Relaxed structures from a DFT study of Fe on Ga's site at the As core of the 90° Shockley partial in GaAs (F-43m)

They can include metastable forms and reference structures, such as a clean host or a free molecule. Learned potentials proposed many of the starting structures, and made any amorphous part.

The defect in the dipole's cell (As288FeGa287, net moment 3 μB), relaxed in r2SCAN:
576
Lattice="19.6274 -19.6999 0.0151 21.968 19.6999 -0.0305 0 0 16.0337" pbc="T T T"
Ga 22.716 -15.991 0.009
As 22.62 -13.535 0.006
Ga 17.988 -12.717 0.01
As 10.98 -10.253 0.021
As 17.965 -10.254 0.007
Ga 20.284 -9.435 0.005
As 20.325 -6.976 0.005
As 27.21 -6.981 0
Ga 22.643 -6.151 0.002
Ga 29.515 -6.181 0.018
Ga 8.598 -6.12 0.016
Ga 15.703 -6.143 0.001
As 36.234 -3.808 -0.002
As 8.507 -3.659 0.017
As 15.83 -3.685 -0.003
As 22.768 -3.691 0
As 29.588 -3.725 0.01
Ga 3.811 -2.867 0.013
Ga 18.191 -2.871 0.001
As 18.529 -0.426 0.001
Ga 1.107 0.418 0.015
As 35.412 2.799 -0.012
As 21.142 2.87 -0.005
As 14.354 3.001 -0.007
Ga 23.475 3.707 -0.008
Ga 37.722 3.693 -0.019
Ga 16.641 3.751 -0.002
As 30.593 6.121 0.034
As 16.709 6.185 0.006
As 23.583 6.162 -0.004
Ga 19.005 6.989 -0.002
Ga 25.915 6.976 0
Ga 32.935 6.954 -0.004
As 12.133 9.414 -0.012
As 19.025 9.434 0.003
As 25.948 9.438 -0.003
Ga 14.43 10.21 0.026
Ga 21.322 10.263 -0.006
Ga 28.273 10.263 0.009
As 21.283 12.718 -0.009
As 28.248 12.729 -0.007
Ga 16.691 13.459 -0.004
Ga 23.584 13.543 -0.013
As 23.475 15.999 -0.022
Ga 18.848 16.797 -0.019
As 3.456 -0.414 0.069
Ga 7.901 0.415 0.063
Ga 30.583 3.636 0.057
As 14.404 12.645 0.067
Ga 31.901 -2.962 0.217
Ga 13.893 0.618 0.258
As 32.472 -0.575 0.697
Ga 11.633 0.615 1.316
As 34.74 -0.629 1.777
Ga 12.178 -6.057 1.945
As 12.239 -3.571 1.857
As 28.801 -0.47 1.942
Ga 24.333 0.425 1.928
As 10.966 2.934 1.899
Ga 8.7 7.017 1.948
As 16.969 -16.822 2.004
Ga 19.272 -15.988 2.011
As 19.163 -13.535 2.01
As 26.042 -13.501 1.989
Ga 14.462 -12.753 2.013
Ga 21.468 -12.713 2.008
As 14.464 -10.267 2.008
As 21.437 -10.259 2.006
As 28.306 -10.253 1.99
Ga 30.616 -9.5 2.002
Ga 9.817 -9.393 2.028
Ga 16.797 -9.437 2.013
Ga 23.739 -9.43 2.006
As 30.609 -7.075 2.007
As 16.84 -6.967 2.018
As 23.771 -6.979 2.005
As 9.829 -6.899 2.016
Ga 19.178 -6.154 2.011
Ga 26.077 -6.169 2
As 5.025 -3.669 2.025
As 19.307 -3.693 2.016
As 26.174 -3.714 1.995
Ga 35.118 -3.038 2.021
Ga 21.646 -2.859 2.001
Ga 28.48 -2.924 2.005
Ga 14.68 -2.817 1.981
As 21.973 -0.411 1.983
Ga 17.493 0.419 2.027
Ga 39.265 0.424 1.964
As 4.234 2.876 1.998
As 17.714 2.872 2.004
As 24.635 2.873 1.986
Ga 34.136 3.553 2
Ga 20.022 3.699 2.002
Ga 27.01 3.668 1.992
Ga 6.486 3.761 1.961
Ga 13.21 3.823 1.973
As 27.087 6.14 1.999
As 34.096 6.063 1.991
As 13.268 6.24 2.003
As 20.129 6.153 2.002
Ga 15.575 6.986 2.011
Ga 22.438 6.986 2.001
Ga 29.434 6.95 2.041
As 15.581 9.419 2.026
As 22.473 9.444 2
As 29.46 9.438 2.015
Ga 17.873 10.236 2.01
Ga 24.788 10.27 2
As 17.835 12.68 2.01
As 24.762 12.732 1.995
Ga 20.118 13.523 1.997
Ga 27.079 13.568 2
As 20.008 15.975 1.984
Ga 22.286 16.815 1.98
As 21.962 19.272 1.98
Ga 32.895 -6.292 2.114
Ga 7.345 -2.799 2.062
As 15.195 -0.402 2.063
Ga 4.641 0.43 2.06
As 31.692 2.767 2.121
As 32.861 -3.866 2.236
As 7.029 -0.344 2.2
Ga 31.067 0.363 2.44
As 11.755 -0.364 3.651
Ga 11.181 -2.759 3.915
As 38.091 -0.432 3.922
Ga 27.654 0.404 3.895
Ga 35.704 0.4 3.876
Ga 9.856 3.81 3.929
As 9.844 6.238 3.945
As 20.432 -16.823 4.015
Ga 22.721 -15.99 4.017
As 15.671 -13.547 4.013
As 22.613 -13.541 4.013
Ga 17.992 -12.721 4.013
Ga 24.904 -12.717 4.007
As 10.981 -10.266 4.025
As 17.969 -10.261 4.012
As 24.864 -10.272 4.008
Ga 27.16 -9.473 3.999
Ga 13.303 -9.394 4.004
Ga 20.287 -9.441 4.011
As 20.328 -6.983 4.01
As 27.161 -7.04 4.005
As 13.324 -6.902 3.984
Ga 29.471 -6.326 4.01
Ga 22.642 -6.153 4.007
Ga 15.681 -6.114 4.02
Ga 8.673 -6.009 4.027
As 29.464 -3.913 3.999
As 36.246 -3.779 4.04
As 22.764 -3.697 4.002
As 15.778 -3.645 4.03
As 8.697 -3.499 4.029
Ga 3.786 -2.878 4.018
Ga 18.162 -2.852 4.017
Ga 25.081 -2.874 3.996
As 3.447 -0.422 4.016
As 25.35 -0.421 3.971
Ga 1.123 0.423 3.993
Ga 20.87 0.421 4.017
As 28.149 2.83 4.021
As 35.41 2.847 3.99
As 14.286 2.877 3.961
As 21.153 2.87 4.002
As 7.572 2.998 3.988
Ga 16.583 3.689 4.003
Ga 23.487 3.702 3.994
Ga 37.743 3.692 3.975
As 16.681 6.141 4.013
As 23.595 6.164 3.999
Ga 32.94 6.937 4.004
Ga 12.136 7.022 4.005
Ga 18.983 6.96 4.006
Ga 25.927 6.987 3.999
As 12.129 9.447 4.01
As 19.013 9.41 4.008
As 25.97 9.458 4
Ga 14.44 10.197 4.039
Ga 21.31 10.25 4.004
Ga 28.3 10.302 4.01
As 21.274 12.705 4
As 28.306 12.787 3.999
Ga 16.693 13.475 4.023
Ga 23.574 13.532 3.996
As 23.459 15.987 3.986
Ga 18.856 16.816 3.984
As 18.516 -0.408 4.069
Ga 14.056 0.409 4.053
Ga 30.574 3.605 4.121
As 30.594 6.096 4.069
As 14.424 12.624 4.078
Ga 31.677 -3.04 4.24
Ga 8.059 0.612 4.274
As 31.156 -0.638 4.773
Ga 10.314 0.608 5.34
As 28.851 -0.62 5.762
As 34.787 -0.483 5.93
Ga 39.256 0.418 5.93
As 10.94 2.929 5.911
As 16.955 -16.827 6.016
Ga 19.264 -15.996 6.019
As 19.156 -13.541 6.021
As 26.041 -13.5 6.025
Ga 14.503 -12.708 6.018
Ga 21.463 -12.721 6.02
As 21.429 -10.266 6.018
As 28.308 -10.255 6.003
As 14.483 -10.238 6.006
Ga 30.611 -9.478 6.031
Ga 9.818 -9.4 6.029
Ga 16.813 -9.427 6.015
Ga 23.731 -9.441 6.011
As 16.854 -6.966 6.01
As 23.757 -6.992 6.013
As 30.605 -7.05 6.039
As 9.829 -6.906 6.028
Ga 19.188 -6.153 6.013
Ga 26.063 -6.2 6.011
Ga 12.175 -6.059 6.008
As 26.131 -3.755 6.011
As 5.002 -3.696 6.013
As 19.317 -3.697 6.009
As 12.228 -3.568 6.004
Ga 28.432 -3.025 5.987
Ga 21.655 -2.865 6.009
Ga 35.083 -2.947 6.02
Ga 7.311 -2.82 6.013
As 21.982 -0.418 6.015
Ga 4.476 0.427 6.046
Ga 24.306 0.437 5.995
As 4.229 2.884 6.01
As 17.695 2.865 6.011
As 24.619 2.882 6.006
Ga 13.232 3.722 5.973
Ga 20.015 3.686 6.004
Ga 26.979 3.697 5.998
Ga 34.235 3.68 6.035
Ga 6.494 3.763 6.018
As 20.123 6.144 6.009
As 34.151 6.146 6.01
As 13.255 6.168 5.993
As 27.077 6.159 6.011
Ga 8.706 7.008 5.966
Ga 15.556 6.962 6.019
Ga 22.435 6.975 6.003
Ga 29.423 6.969 6.045
As 15.575 9.401 6.04
As 22.47 9.433 6.005
As 29.456 9.449 6.02
Ga 17.872 10.217 6.013
Ga 24.785 10.257 6.003
As 17.844 12.66 6.013
As 24.754 12.717 5.998
Ga 20.12 13.527 6.003
Ga 27.068 13.548 5.995
As 20.012 15.984 5.991
Ga 22.291 16.824 5.991
As 21.983 19.284 5.967
Ga 32.903 -6.288 6.093
Ga 14.641 -2.788 6.056
As 6.765 -0.404 6.096
Ga 17.329 0.421 6.069
As 31.907 2.82 6.148
As 32.87 -3.857 6.174
As 14.932 -0.337 6.196
Ga 32.556 0.436 6.463
As 10.192 -0.392 7.656
Ga 10.823 -2.784 7.915
As 25.504 -0.419 7.937
Ga 27.902 0.417 7.898
Ga 35.93 0.383 7.892
Ga 9.869 3.779 7.93
As 20.427 -16.824 8.026
Ga 22.717 -15.991 8.027
As 15.675 -13.535 8.027
As 22.62 -13.536 8.024
Ga 17.994 -12.712 8.028
Ga 24.901 -12.675 8.017
As 10.98 -10.257 8.038
As 17.967 -10.251 8.025
As 24.878 -10.233 8.017
Ga 13.312 -9.421 8.015
Ga 20.286 -9.434 8.022
Ga 27.183 -9.432 8.007
As 20.325 -6.975 8.023
As 27.205 -6.986 8.017
As 13.354 -6.945 7.991
Ga 22.643 -6.151 8.02
Ga 29.51 -6.193 8.037
Ga 8.598 -6.12 8.032
Ga 15.703 -6.144 8.018
As 36.232 -3.799 8.008
As 8.507 -3.659 8.034
As 15.83 -3.686 8.014
As 22.766 -3.691 8.017
As 29.568 -3.738 8.032
Ga 3.813 -2.866 8.03
Ga 18.191 -2.871 8.018
Ga 25.088 -2.861 8.011
As 18.529 -0.426 8.018
As 38.231 -0.44 7.966
Ga 1.112 0.42 8.033
Ga 20.854 0.422 8.001
As 35.439 2.82 8.024
As 7.624 2.888 8
As 21.141 2.869 8.012
As 28.184 2.858 7.98
As 14.353 3 8.01
Ga 23.473 3.707 8.008
Ga 37.749 3.705 8.006
Ga 16.641 3.751 8.015
As 30.599 6.104 8.044
As 9.838 6.21 7.965
As 16.709 6.184 8.023
As 23.582 6.162 8.012
Ga 32.938 6.95 8.018
Ga 12.137 6.985 7.995
Ga 19.006 6.987 8.014
Ga 25.912 6.977 8.015
As 12.133 9.414 8.006
As 19.026 9.431 8.019
As 25.948 9.439 8.013
Ga 14.431 10.208 8.044
Ga 21.323 10.262 8.01
Ga 28.272 10.266 8.022
As 21.285 12.717 8.007
As 28.247 12.731 8.008
Ga 16.691 13.462 8.009
Ga 23.586 13.542 8.004
As 23.479 15.999 7.995
Ga 18.852 16.796 7.998
As 3.46 -0.414 8.087
Ga 7.9 0.415 8.081
Ga 30.591 3.614 8.104
As 14.406 12.644 8.087
Ga 31.882 -3.011 8.236
Ga 13.893 0.617 8.275
As 32.435 -0.621 8.747
Ga 11.633 0.614 9.333
As 34.727 -0.62 9.77
As 12.239 -3.57 9.873
Ga 24.329 0.427 9.949
As 10.966 2.934 9.916
As 16.974 -16.82 10.031
Ga 19.277 -15.986 10.033
As 19.165 -13.534 10.029
As 26.042 -13.501 10.007
Ga 14.463 -12.752 10.034
Ga 21.469 -12.713 10.026
As 14.464 -10.266 10.026
As 21.438 -10.258 10.024
As 28.306 -10.253 10.008
Ga 30.616 -9.501 10.02
Ga 9.817 -9.392 10.044
Ga 16.798 -9.437 10.031
Ga 23.74 -9.43 10.024
As 30.608 -7.075 10.027
As 16.84 -6.967 10.036
As 23.771 -6.979 10.022
As 9.829 -6.898 10.032
Ga 19.178 -6.154 10.029
Ga 26.077 -6.169 10.019
Ga 12.178 -6.056 9.962
As 5.026 -3.669 10.042
As 19.307 -3.693 10.034
As 26.172 -3.714 10.015
Ga 35.107 -3.04 10.028
Ga 21.646 -2.859 10.019
Ga 28.478 -2.924 10.035
Ga 14.68 -2.816 9.998
As 28.797 -0.471 9.96
As 21.971 -0.411 10
Ga 17.494 0.418 10.044
Ga 39.275 0.427 9.988
As 4.234 2.876 10.016
As 17.714 2.872 10.021
As 24.635 2.874 10.001
Ga 34.141 3.555 10.035
Ga 20.021 3.699 10.019
Ga 27.009 3.672 10.012
Ga 6.486 3.761 9.979
Ga 13.21 3.823 9.99
As 27.086 6.143 10.012
As 34.097 6.064 10.014
As 13.268 6.24 10.02
As 20.129 6.152 10.02
Ga 8.7 7.017 9.965
Ga 15.575 6.985 10.028
Ga 22.438 6.986 10.018
Ga 29.432 6.957 10.047
As 15.581 9.419 10.044
As 22.474 9.444 10.017
As 29.459 9.442 10.024
Ga 17.874 10.235 10.023
Ga 24.788 10.27 10.016
As 17.837 12.679 10.021
As 24.763 12.732 10.012
Ga 20.119 13.521 10.012
Ga 27.08 13.568 10.016
As 20.011 15.973 10
Ga 22.288 16.815 9.996
As 21.968 19.272 9.997
Ga 32.894 -6.295 10.135
Ga 7.346 -2.799 10.079
As 15.196 -0.402 10.079
Ga 4.643 0.43 10.079
As 7.029 -0.343 10.218
As 31.696 2.766 10.159
As 32.855 -3.868 10.264
Ga 31.047 0.372 10.507
As 11.756 -0.364 11.667
Ga 11.181 -2.758 11.932
As 38.083 -0.438 11.928
Ga 27.659 0.409 11.919
Ga 35.684 0.379 11.944
Ga 9.855 3.809 11.946
As 20.434 -16.823 12.035
Ga 22.723 -15.989 12.036
As 15.667 -13.552 12.033
As 22.614 -13.54 12.031
Ga 17.988 -12.724 12.031
Ga 24.905 -12.715 12.025
As 10.981 -10.261 12.042
As 17.968 -10.263 12.03
As 24.866 -10.27 12.025
Ga 27.162 -9.468 12.016
Ga 13.303 -9.391 12.022
Ga 20.286 -9.442 12.028
As 20.328 -6.984 12.027
As 27.165 -7.036 12.023
As 13.325 -6.9 12.001
Ga 29.475 -6.315 12.031
Ga 22.643 -6.152 12.025
Ga 15.681 -6.113 12.037
Ga 8.673 -6.009 12.043
As 29.479 -3.901 12.022
As 36.246 -3.785 12.044
As 22.765 -3.697 12.021
As 15.778 -3.645 12.047
As 8.698 -3.498 12.046
Ga 3.786 -2.879 12.035
Ga 18.162 -2.852 12.034
Ga 25.082 -2.872 12.016
As 3.449 -0.423 12.034
As 25.353 -0.419 11.988
Ga 1.125 0.423 12.012
Ga 20.871 0.421 12.036
As 28.148 2.839 12.033
As 35.397 2.831 12.025
As 14.286 2.877 11.977
As 21.153 2.871 12.019
As 7.572 2.998 12.006
Ga 16.584 3.689 12.02
Ga 23.487 3.702 12.01
Ga 37.729 3.685 11.998
As 16.682 6.141 12.03
As 9.844 6.238 11.962
As 23.596 6.164 12.016
Ga 32.936 6.943 12.026
Ga 12.136 7.023 12.022
Ga 18.984 6.961 12.023
Ga 25.928 6.987 12.016
As 12.129 9.447 12.028
As 19.013 9.411 12.024
As 25.97 9.458 12.016
Ga 21.311 10.249 12.021
Ga 28.3 10.302 12.024
As 21.274 12.704 12.017
As 28.306 12.787 12.014
Ga 16.694 13.474 12.032
Ga 23.574 13.531 12.013
As 23.458 15.986 12.004
Ga 18.854 16.813 11.996
As 18.516 -0.408 12.087
Ga 14.057 0.409 12.07
Ga 30.566 3.648 12.147
As 30.585 6.125 12.072
Ga 14.439 10.199 12.056
As 14.423 12.625 12.099
Ga 31.682 -2.99 12.265
Ga 8.06 0.611 12.292
As 31.23 -0.586 12.826
Ga 10.314 0.608 13.355
As 28.88 -0.61 13.767
As 34.717 -0.538 13.945
Ga 39.244 0.411 13.945
As 10.941 2.928 13.928
As 16.949 -16.832 14.033
Ga 19.258 -15.999 14.037
As 19.154 -13.543 14.038
As 26.041 -13.499 14.042
Ga 14.491 -12.713 14.035
Ga 21.461 -12.722 14.037
As 21.43 -10.266 14.035
As 28.309 -10.254 14.02
As 14.48 -10.241 14.023
Ga 30.61 -9.475 14.048
Ga 9.818 -9.396 14.046
Ga 16.81 -9.429 14.032
Ga 23.731 -9.44 14.028
As 16.853 -6.967 14.027
As 23.759 -6.991 14.03
As 9.829 -6.903 14.045
Ga 19.187 -6.154 14.03
Ga 26.065 -6.194 14.029
Ga 12.175 -6.057 14.024
As 5.002 -3.698 14.031
As 19.317 -3.697 14.026
As 26.14 -3.75 14.028
As 12.229 -3.567 14.021
Ga 28.441 -3.007 14.005
Ga 35.107 -2.951 14.035
Ga 21.655 -2.864 14.026
Ga 7.311 -2.82 14.031
As 21.985 -0.418 14.032
Ga 24.31 0.436 14.014
As 4.23 2.884 14.027
As 17.695 2.865 14.028
As 24.618 2.882 14.023
Ga 13.232 3.722 13.989
Ga 20.016 3.688 14.021
Ga 26.977 3.697 14.014
Ga 34.162 3.655 14.047
Ga 6.494 3.763 14.035
As 20.124 6.146 14.026
As 34.141 6.136 14.026
As 13.256 6.168 14.01
As 27.077 6.161 14.028
Ga 8.706 7.009 13.983
Ga 15.556 6.963 14.035
Ga 22.437 6.975 14.02
As 22.471 9.434 14.023
As 29.455 9.456 14.037
Ga 17.871 10.22 14.029
Ga 24.786 10.257 14.021
As 17.841 12.663 14.028
As 24.753 12.717 14.015
Ga 20.117 13.527 14.019
Ga 27.068 13.546 14.013
As 20.008 15.983 14.007
Ga 22.287 16.823 14.006
As 21.977 19.283 13.981
As 30.607 -7.048 14.056
Ga 32.899 -6.272 14.11
Ga 14.641 -2.787 14.073
As 6.764 -0.405 14.113
Ga 4.476 0.426 14.064
Ga 17.329 0.422 14.086
As 31.827 2.818 14.132
Ga 29.421 6.978 14.063
As 15.575 9.402 14.056
As 32.878 -3.846 14.189
As 14.932 -0.337 14.213
Fe 32.579 0.511 14.544
As 10.193 -0.391 15.672
Ga 10.823 -2.784 15.932
Ga 35.892 0.349 15.886
Ga 27.923 0.415 15.893
Ga 9.87 3.779 15.946
As 20.427 -16.825 16.041
As 15.667 -13.543 16.041
Ga 24.902 -12.674 16.034
As 24.88 -10.231 16.033
Ga 13.312 -9.419 16.031
Ga 27.184 -9.428 16.024
As 13.354 -6.944 16.008
Ga 25.09 -2.858 16.024
As 25.515 -0.417 15.954
As 38.215 -0.442 15.977
Ga 20.855 0.422 16.018
As 7.624 2.888 16.017
As 28.181 2.86 15.997
As 9.838 6.21 15.981
Ga 12.137 6.985 16.012
